Relaxed structures: F-43m InSb(110) on R-3 CaPtF6(01-12)

4 cells of InSb(110) on 4 of CaPtF6(01-12), with [1-1-2] along [20-2-1]; the film is strained by +1.7% and −4.5% in the plane and +0.9% along its normal. The learned potential PET-MAD placed the film on the substrate, for up to three pairs of terminations. DFT then relaxed up to 6 Å on each side of the interface, with the rest of the substrate held and the rest of the film rigid, and the same atoms of each slab alone.

The interface (20 Ca, 120 F, 40 In, 20 Pt and 40 Sb atoms), relaxed in r2SCAN+rVV10:
240
Lattice="5.0675 5.7775 0 -10.1351 11.555 0 0 0 56" pbc="T T F"
F -1.604 5.995 7.205
F 3.464 5.995 7.205
F -6.671 11.773 7.205
F -1.604 11.773 7.205
F -3.183 3.914 8.222
F 1.885 3.914 8.222
F -8.251 9.692 8.222
F -3.183 9.692 8.222
F -4.002 6.587 8.273
F 1.065 6.587 8.273
F -9.07 12.364 8.273
F -4.002 12.364 8.273
Pt -2.443 5.602 8.868
Pt 2.625 5.602 8.868
Pt -7.51 11.379 8.868
Pt -2.443 11.379 8.868
Ca 0.141 2.684 8.997
Ca -4.927 8.461 8.997
Ca 0.141 8.461 8.997
Ca -4.927 14.239 8.997
F -0.885 4.605 9.451
F -1.72 7.287 9.512
F 3.348 7.287 9.512
F -5.953 10.383 9.451
F -0.885 10.383 9.451
F -6.787 13.065 9.512
F -1.72 13.065 9.512
F -5.953 16.16 9.451
F -3.285 5.184 10.608
F 1.782 5.184 10.608
F -8.353 10.961 10.608
F -3.285 10.961 10.608
F 0.885 2.327 11.031
F -4.182 8.105 11.031
F 0.885 8.105 11.031
F -4.182 13.882 11.031
F -1.546 2.965 12.063
F -0.709 6.08 12.103
F 4.359 6.08 12.103
F -6.614 8.743 12.063
F -1.546 8.743 12.063
F -5.777 11.858 12.103
F -0.709 11.858 12.103
F -6.614 14.52 12.063
Pt 0 1.999 12.729
Ca -2.534 4.888 12.729
Ca 2.534 4.888 12.729
Pt -5.067 7.776 12.729
Pt 0 7.776 12.729
Ca -7.601 10.665 12.729
Ca -2.534 10.665 12.729
Pt -5.068 13.554 12.729
F 0.708 3.704 13.348
F -4.359 9.482 13.348
F 0.708 9.482 13.348
F -4.359 15.259 13.348
F -3.504 6.822 13.389
F 1.564 6.822 13.389
F -8.571 12.599 13.389
F -3.504 12.599 13.389
F -0.856 1.666 14.447
F -5.923 7.443 14.447
F -0.856 7.443 14.447
F -5.923 13.22 14.447
F -1.678 4.555 14.797
F 3.389 4.555 14.797
F -6.746 10.332 14.797
F -1.678 10.332 14.797
F 1.825 2.516 15.895
F -4.098 5.176 15.854
F 0.97 5.176 15.854
F -3.242 8.294 15.895
F 1.825 8.294 15.895
F -9.165 10.954 15.854
F -4.098 10.954 15.854
F -3.242 14.071 15.895
Ca 0 1.333 16.514
Pt -2.534 4.221 16.514
Pt 2.534 4.221 16.514
Ca -5.068 7.11 16.514
Ca 0 7.11 16.514
Pt -7.601 9.999 16.514
Pt -2.534 9.999 16.514
Ca -5.067 12.888 16.514
F -1.825 5.926 17.132
F 3.242 5.926 17.132
F -6.893 11.704 17.132
F -1.825 11.704 17.132
F -0.97 3.267 17.173
F -6.037 9.044 17.173
F -0.97 9.044 17.173
F -6.037 14.822 17.173
F -3.39 3.888 18.231
F 1.678 3.888 18.231
F -8.457 9.665 18.231
F -3.39 9.665 18.231
F 0.856 1 18.581
F -4.212 6.777 18.581
F 0.856 6.777 18.581
F -4.212 12.555 18.581
F -1.564 7.398 19.639
F 3.504 7.398 19.639
F -6.631 13.176 19.639
F -1.564 13.176 19.639
F -0.708 4.739 19.679
F -5.776 10.516 19.679
F -0.708 10.516 19.679
F -5.776 16.294 19.679
Pt -0.022 0.681 20.284
Ca -2.501 3.56 20.327
Pt 0.004 6.419 20.296
Pt -5.067 6.451 20.292
Ca -7.617 9.349 20.302
Ca -2.521 9.323 20.284
Pt -5.064 12.212 20.293
Ca 2.594 3.519 20.374
F 0.655 2.398 20.897
F -4.332 8.132 20.919
F -4.303 13.876 20.919
F 1.61 5.495 21.038
F -3.481 5.557 20.977
F 0.786 8.036 21.025
F -3.536 11.225 20.989
F -8.643 11.268 21.049
F 4.116 6.339 21.985
F -0.695 11.817 22.045
F -5.878 11.866 22.019
F -0.712 6.055 22.076
F -6.424 15.247 22.181
F -1.624 8.873 22.298
F -6.636 8.963 22.285
F -2.76 3.594 22.474
Ca 1.347 6.423 23.187
Ca -3.925 5.247 23.412
F -2.965 12.614 23.485
F -8.132 12.938 23.459
F -3.816 15.328 23.646
F 1.509 4.241 23.721
Ca -9.896 11.567 23.797
F -2.716 7.016 24.006
Ca -4.781 11.454 23.96
Pt -7.264 8.515 24.069
F -3.434 9.673 24.142
F 3.162 7.088 24.238
Pt -1.759 8.692 24.235
Pt -7.195 14.505 24.225
F -0.065 7.731 24.32
F -0.793 10.354 24.442
F -5.64 7.57 24.482
F -6.553 10.244 24.602
F -5.743 13.273 24.742
F 3.932 4.495 24.968
F -3.114 3.99 25.056
Pt -1.422 3.02 25.204
F 0.293 1.948 25.392
F -2.812 13.833 25.872
F -0.765 4.711 26.028
F -1.853 8.556 26.179
Sb 1.946 2.749 26.635
Sb -4.442 5.946 27.227
Sb 1.777 7.237 27.28
Sb -5.381 10.368 27.416
In -6.463 7.809 27.729
F 0.156 2.826 27.801
In -0.279 9.143 27.811
In 0.135 5.103 27.984
In -7.594 11.905 27.989
F -6.647 13.905 28.738
In -3.393 6.246 29.823
In 3.049 7.526 29.79
Sb -2.118 8.741 29.945
Sb -9.739 11.717 29.878
Sb -3.239 13.082 29.866
In -4.328 10.497 29.993
In -5.375 14.822 30.202
Sb -1.273 4.415 30.25
In 0.659 4.737 32.285
Sb -4.707 5.894 32.285
Sb 1.628 7.339 32.285
In -0.608 9.07 32.285
Sb -5.973 10.227 32.285
In -8.209 11.959 32.285
In -1.874 13.403 32.285
Sb -7.24 14.561 32.285
Sb -0.906 4.45 34.615
In -3.141 6.181 34.614
In 3.193 7.625 34.614
Sb -2.173 8.783 34.615
In -4.408 10.514 34.614
Sb -9.774 11.672 34.615
Sb -3.44 13.116 34.615
In -5.675 14.847 34.614
In 0.659 4.737 36.943
Sb -4.707 5.894 36.944
Sb 1.628 7.339 36.944
In -0.608 9.07 36.943
Sb -5.973 10.227 36.944
In -8.209 11.959 36.943
In -1.874 13.403 36.943
Sb -7.24 14.561 36.944
Sb -0.906 4.45 39.273
In -3.141 6.181 39.273
In 3.193 7.625 39.273
Sb -2.173 8.783 39.273
In -4.408 10.514 39.273
Sb -9.774 11.672 39.273
Sb -3.44 13.116 39.273
In -5.675 14.847 39.273
In 0.659 4.737 41.602
Sb -4.707 5.894 41.602
Sb 1.628 7.339 41.602
In -0.608 9.07 41.602
Sb -5.973 10.227 41.602
In -8.209 11.959 41.602
In -1.874 13.403 41.602
Sb -7.24 14.561 41.602
Sb -0.906 4.45 43.931
In -3.141 6.181 43.931
In 3.193 7.625 43.931
Sb -2.173 8.783 43.931
In -4.408 10.514 43.931
Sb -9.774 11.672 43.931
Sb -3.44 13.116 43.931
In -5.675 14.847 43.931
Sb -4.752 5.888 46.222
Sb 1.582 7.333 46.222
Sb -6.019 10.222 46.222
Sb -7.286 14.555 46.222
In 0.599 4.727 46.326
In -0.667 9.06 46.326
In -8.269 11.949 46.326
In -1.934 13.393 46.326
In -1.408 1.97 48.026
In -2.675 6.303 48.026
In -3.942 10.636 48.026
In -5.209 14.969 48.026
Sb -0.701 4.52 48.861
Sb -1.968 8.853 48.861
Sb -9.569 11.742 48.861
Sb -3.235 13.186 48.861

The strained slab of F-43m InSb(110) alone (40 In and 40 Sb atoms), relaxed in r2SCAN+rVV10:
80
Lattice="5.0675 5.7775 0 -10.1351 11.555 0 0 0 34.56" pbc="T T F"
Sb -4.656 5.814 6.511
Sb 1.679 7.258 6.511
Sb -5.923 10.147 6.511
Sb -7.189 14.48 6.511
In 0.955 4.707 7.35
In -6.646 7.596 7.35
In -0.312 9.04 7.35
In -7.913 11.929 7.35
In -3.377 6.01 9.046
In 2.957 7.454 9.046
In -4.644 10.343 9.046
In -5.911 14.676 9.046
Sb -1.12 4.287 9.169
Sb -2.387 8.62 9.169
Sb -9.988 11.509 9.169
Sb -3.654 12.953 9.169
In 0.499 4.581 11.457
Sb -4.867 5.738 11.457
Sb 1.467 7.183 11.457
In -0.768 8.914 11.457
Sb -6.134 10.071 11.457
In -8.37 11.803 11.457
In -2.035 13.247 11.457
Sb -7.401 14.405 11.457
Sb -1.066 4.294 13.786
In -3.302 6.025 13.786
In 3.033 7.469 13.786
Sb -2.333 8.627 13.786
In -4.569 10.358 13.786
Sb -9.935 11.516 13.786
Sb -3.6 12.96 13.786
In -5.836 14.691 13.786
In 0.499 4.581 16.115
Sb -4.867 5.738 16.115
Sb 1.467 7.183 16.115
In -0.768 8.914 16.115
Sb -6.134 10.071 16.115
In -8.37 11.803 16.115
In -2.035 13.247 16.115
Sb -7.401 14.405 16.115
Sb -1.066 4.294 18.445
In -3.302 6.025 18.444
In 3.033 7.469 18.444
Sb -2.333 8.627 18.445
In -4.569 10.358 18.444
Sb -9.935 11.516 18.445
Sb -3.6 12.96 18.445
In -5.836 14.691 18.444
In 0.499 4.581 20.773
Sb -4.867 5.738 20.774
Sb 1.467 7.183 20.774
In -0.768 8.914 20.773
Sb -6.134 10.071 20.774
In -8.37 11.803 20.773
In -2.035 13.247 20.773
Sb -7.401 14.405 20.774
Sb -1.066 4.294 23.103
In -3.302 6.025 23.102
In 3.033 7.469 23.102
Sb -2.333 8.627 23.103
In -4.569 10.358 23.102
Sb -9.935 11.516 23.103
Sb -3.6 12.96 23.103
In -5.836 14.691 23.102
Sb -4.913 5.732 25.393
Sb 1.422 7.177 25.393
Sb -6.179 10.066 25.393
Sb -7.446 14.399 25.393
In 0.439 4.571 25.498
In -0.828 8.904 25.498
In -8.429 11.793 25.498
In -2.095 13.237 25.498
In -1.569 1.814 27.197
In -2.836 6.147 27.197
In -4.103 10.48 27.197
In -5.37 14.813 27.197
Sb -0.861 4.364 28.032
Sb -2.128 8.697 28.032
Sb -9.73 11.586 28.032
Sb -3.395 13.03 28.032
